Relaxed structures: Fm-3m CoSi2(110) on P63/m Nb3Te4(10-10)

2 cells of CoSi2(110) on 1 of Nb3Te4(10-10), with [1-10] along [0001]; the film is strained by +1.3% and −2.8% in the plane and +0.5% along its normal. The learned potential PET-MAD placed the film on the substrate, for up to three pairs of terminations. DFT then relaxed up to 6 Å on each side of the interface, with the rest of the substrate held and the rest of the film rigid, and the same atoms of each slab alone.

The interface (14 Co, 12 Nb, 28 Si and 16 Te atoms), relaxed in r2SCAN+rVV10:
70
Lattice="3.6482 0 0 0 10.7519 0 0 0 43.2" pbc="T T F"
Te 2.739 1.991 6.517
Te 0.913 5.29 6.833
Te 0.913 9.3 7.02
Nb 2.737 7.309 7.752
Nb 0.913 1.357 8.484
Nb 2.736 3.821 8.598
Nb 0.91 8.433 9.713
Te 2.737 10.644 10.152
Te 2.734 6.372 10.31
Te 0.913 3.154 10.599
Nb 0.912 0.667 12.297
Te 0.912 8.653 12.639
Te 2.736 2.099 13.841
Nb 2.736 10.085 14.183
Te 2.736 7.535 15.777
Te 0.912 0 16.344
Te 0.912 4.258 16.378
Nb 2.736 2.205 16.847
Nb 0.912 6.914 17.79
Nb 2.736 9.214 18.002
Nb 0.912 3.17 18.959
Te 2.736 1.135 19.443
Te 2.736 5.354 19.428
Te 0.912 8.611 19.994
Nb 0.912 5.993 21.524
Te 0.913 3.276 22.119
Te 2.737 7.596 22.891
Nb 2.737 4.861 23.586
Co 2.737 2.097 25.346
Si 0.913 3.46 25.369
Co 2.737 7.262 25.368
Si 0.913 0.735 25.476
Si 0.913 5.9 25.465
Si 0.913 8.588 25.589
Si 2.737 0.696 27.243
Si 2.737 3.281 27.316
Si 2.737 6.02 27.346
Si 2.737 8.639 27.305
Co 0.913 10.042 27.251
Co 0.913 4.647 27.363
Si 0.913 0.579 29.184
Co 2.737 1.94 29.182
Si 0.913 3.322 29.208
Si 0.913 5.986 29.215
Co 2.737 7.363 29.198
Si 0.913 8.725 29.189
Si 2.737 0.649 31.078
Si 2.738 3.279 31.078
Co 0.913 4.652 31.078
Si 2.737 6.025 31.078
Si 2.738 8.655 31.078
Co 0.913 10.028 31.078
Si 0.914 0.596 32.938
Si 0.914 3.337 32.939
Si 0.914 5.972 32.938
Si 0.914 8.713 32.939
Co 2.736 1.965 32.976
Co 2.736 7.341 32.976
Co 0.912 4.654 34.803
Co 0.912 10.03 34.803
Si 2.738 0.665 34.861
Si 2.738 3.269 34.86
Si 2.738 6.041 34.861
Si 2.738 8.645 34.86
Si 0.909 0.6 36.664
Co 2.732 1.968 36.73
Si 0.91 3.333 36.663
Si 0.909 5.976 36.664
Co 2.732 7.344 36.73
Si 0.91 8.709 36.663

The strained slab of Fm-3m CoSi2(110) alone (14 Co and 28 Si atoms), relaxed in r2SCAN+rVV10:
42
Lattice="3.6482 0 0 0 10.7519 0 0 0 25.6" pbc="T T F"
Co 2.74 1.979 7.102
Co 2.74 7.332 7.102
Si 0.916 0.623 7.207
Si 0.916 3.36 7.2
Si 0.916 5.951 7.2
Si 0.916 8.688 7.208
Si 2.74 0.666 9.004
Si 2.74 3.272 9.011
Si 2.74 6.039 9.01
Si 2.74 8.646 9.004
Co 0.916 10.032 9.028
Co 0.916 4.656 9.066
Si 0.916 0.591 10.914
Co 2.74 1.961 10.901
Si 0.916 3.333 10.924
Si 0.916 5.978 10.924
Co 2.74 7.35 10.901
Si 0.916 8.72 10.914
Si 2.739 0.652 12.794
Si 2.74 3.282 12.795
Co 0.916 4.655 12.795
Si 2.739 6.029 12.794
Si 2.74 8.658 12.795
Co 0.916 10.031 12.795
Si 0.916 0.599 14.654
Co 2.739 1.968 14.693
Si 0.916 3.34 14.655
Si 0.916 5.975 14.654
Co 2.739 7.344 14.693
Si 0.916 8.716 14.655
Co 0.915 4.657 16.52
Co 0.915 10.033 16.52
Si 2.74 0.668 16.577
Si 2.74 3.272 16.577
Si 2.74 6.044 16.577
Si 2.74 8.648 16.577
Si 0.912 0.603 18.381
Co 2.734 1.971 18.447
Si 0.913 3.337 18.379
Si 0.912 5.979 18.381
Co 2.734 7.347 18.447
Si 0.913 8.713 18.379

The interface (14 Co, 12 Nb, 28 Si and 16 Te atoms), relaxed in r2SCAN+rVV10:
70
Lattice="3.6482 0 0 0 10.7519 0 0 0 43.2" pbc="T T F"
Te 0.914 3.239 6.55
Nb 0.912 5.915 6.545
Te 2.735 7.57 7.811
Nb 2.739 4.706 8.184
Te 2.735 2.136 9.813
Te 0.914 5.372 10.375
Te 0.913 9.61 10.39
Nb 2.735 7.571 10.874
Nb 0.912 1.538 11.821
Nb 2.736 3.838 12.034
Nb 0.912 8.547 12.976
Te 2.736 6.494 13.445
Te 2.736 0 13.479
Te 0.912 3.217 14.046
Nb 0.912 0.667 15.64
Te 0.912 8.653 15.982
Te 2.736 2.099 17.184
Nb 2.736 10.085 17.526
Te 2.736 7.439 19.045
Te 0.912 0.018 19.644
Te 0.912 4.234 19.774
Nb 2.736 2.207 20.219
Nb 0.912 6.832 21.063
Nb 2.737 9.204 21.193
Nb 0.913 3.175 22.344
Te 2.736 1.08 22.794
Te 2.736 5.396 22.908
Te 0.913 8.647 23.13
Co 2.737 0.799 25.332
Co 2.737 6.013 25.343
Si 0.913 2.229 25.395
Si 0.913 4.64 25.435
Si 0.913 7.339 25.521
Si 0.913 10.244 25.513
Co 0.913 8.8 27.223
Si 2.737 2.061 27.253
Si 2.736 4.8 27.298
Si 2.737 7.404 27.261
Si 2.737 10.194 27.257
Co 0.912 3.432 27.36
Co 2.737 0.725 29.148
Si 0.913 2.091 29.18
Si 0.913 4.772 29.186
Co 2.737 6.143 29.167
Si 0.913 7.505 29.153
Si 0.913 10.106 29.151
Si 2.737 2.056 31.048
Co 0.913 3.429 31.048
Si 2.736 4.802 31.048
Si 2.737 7.432 31.048
Co 0.913 8.805 31.048
Si 2.736 10.178 31.048
Co 2.736 0.742 32.946
Si 0.913 2.114 32.908
Si 0.913 4.749 32.907
Co 2.736 6.118 32.946
Si 0.913 7.49 32.908
Si 0.913 10.125 32.907
Si 2.737 2.046 34.83
Co 0.912 3.431 34.773
Si 2.737 4.818 34.831
Si 2.737 7.422 34.83
Co 0.912 8.807 34.773
Si 2.737 10.194 34.831
Si 0.91 2.111 36.632
Si 0.909 4.753 36.634
Si 0.91 7.487 36.632
Si 0.909 10.129 36.634
Co 2.732 0.745 36.7
Co 2.732 6.121 36.7
